Relaxed point defects in KNb2Hf4N9 (Cmcm)

Each is one defect in a periodic cell, named by the atoms that it adds and removes. Nearby atoms may have rearranged, and its site needn't be the most stable one. Unless it was free, the lattice is the bulk crystal's, which may come from another functional.

One interstitial He atom (HeHf24K6N54Nb12), relaxed in r2SCAN with the lattice free:
97
Lattice="4.8192 -8.3371 0 -4.8191 -8.3371 0 0.0002 -16.6742 -18.7599" pbc="T T T"
Hf -1.599 -26.852 -17.368
Hf 1.615 -26.852 -17.367
Hf -3.204 -24.073 -17.369
Hf 3.221 -24.073 -17.368
Hf -1.599 -21.294 -17.368
Hf 1.615 -21.294 -17.368
Nb 0.008 -29.641 -17.231
Nb 0.008 -24.083 -17.231
Nb 0.008 -18.525 -17.231
N 0.008 -25.879 -16.458
N -1.524 -23.183 -16.452
N 1.54 -23.183 -16.452
N -3.279 -20.404 -16.452
N 3.295 -20.404 -16.452
N 0.008 -20.321 -16.458
N -1.524 -17.625 -16.452
N 1.54 -17.625 -16.452
N 0.008 -14.763 -16.458
K 0.007 -27.74 -14.076
K 0.009 -22.182 -14.076
K 0.008 -16.623 -14.076
N 0.008 -25.879 -11.693
N -1.524 -23.183 -11.7
N 1.54 -23.183 -11.7
N -3.279 -20.404 -11.7
N 3.295 -20.404 -11.7
N 0.008 -20.321 -11.694
N -1.524 -17.625 -11.7
N 1.54 -17.625 -11.699
N 0.008 -14.763 -11.693
Nb 0.008 -24.083 -10.92
Nb 0.008 -18.525 -10.921
Nb 0.008 -12.967 -10.921
Hf -1.599 -21.294 -10.784
Hf 1.615 -21.294 -10.783
Hf -3.205 -18.515 -10.784
Hf 3.22 -18.515 -10.783
Hf -1.599 -15.736 -10.783
Hf 1.615 -15.736 -10.783
N 0.008 -22.234 -9.392
N -1.616 -19.455 -9.392
N 1.633 -19.455 -9.392
N -3.187 -16.675 -9.392
N 0.008 -16.675 -9.391
N 3.203 -16.676 -9.391
N -1.616 -13.897 -9.391
N 1.632 -13.897 -9.391
N 0.008 -11.118 -9.392
Hf -1.598 -17.615 -8.001
Hf 1.615 -17.616 -7.999
Hf -3.204 -14.837 -7.999
Hf 3.221 -14.837 -7.999
Hf -1.599 -12.058 -7.999
Hf 1.614 -12.058 -8.001
Nb 0.008 -20.385 -7.864
Nb 0.008 -14.827 -7.862
Nb 0.008 -9.269 -7.862
N 0.008 -18.589 -7.091
N -1.524 -15.727 -7.083
N 1.54 -15.726 -7.082
N 0.008 -13.03 -7.089
N -3.279 -12.947 -7.083
N 3.295 -12.947 -7.085
N -1.524 -10.168 -7.083
N 1.54 -10.168 -7.085
N 0.008 -7.472 -7.089
K 0.01 -16.723 -4.696
K 0.006 -11.166 -4.696
He 3.155 -11.08 -4.696
K 0.009 -5.609 -4.696
N 0.008 -18.589 -2.301
N -1.524 -15.727 -2.309
N 1.54 -15.726 -2.309
N 0.008 -13.03 -2.303
N -3.279 -12.947 -2.309
N 3.295 -12.947 -2.307
N -1.524 -10.168 -2.309
N 1.54 -10.168 -2.306
N 0.008 -7.472 -2.303
Nb 0.008 -14.827 -1.53
Nb 0.008 -9.269 -1.529
Nb 0.008 -3.711 -1.527
Hf -1.599 -12.058 -1.393
Hf 1.614 -12.058 -1.39
Hf -3.205 -9.279 -1.392
Hf 3.221 -9.278 -1.39
Hf -1.598 -6.499 -1.392
Hf 1.615 -6.5 -1.393
N -3.187 -11.118 0
N 0.008 -11.118 0
N 3.203 -11.118 0.001
N -4.811 -8.338 0
N -1.617 -8.339 0
N 1.632 -8.338 0
N -3.187 -5.56 0
N 0.008 -5.56 0
N 3.203 -5.56 -0.001
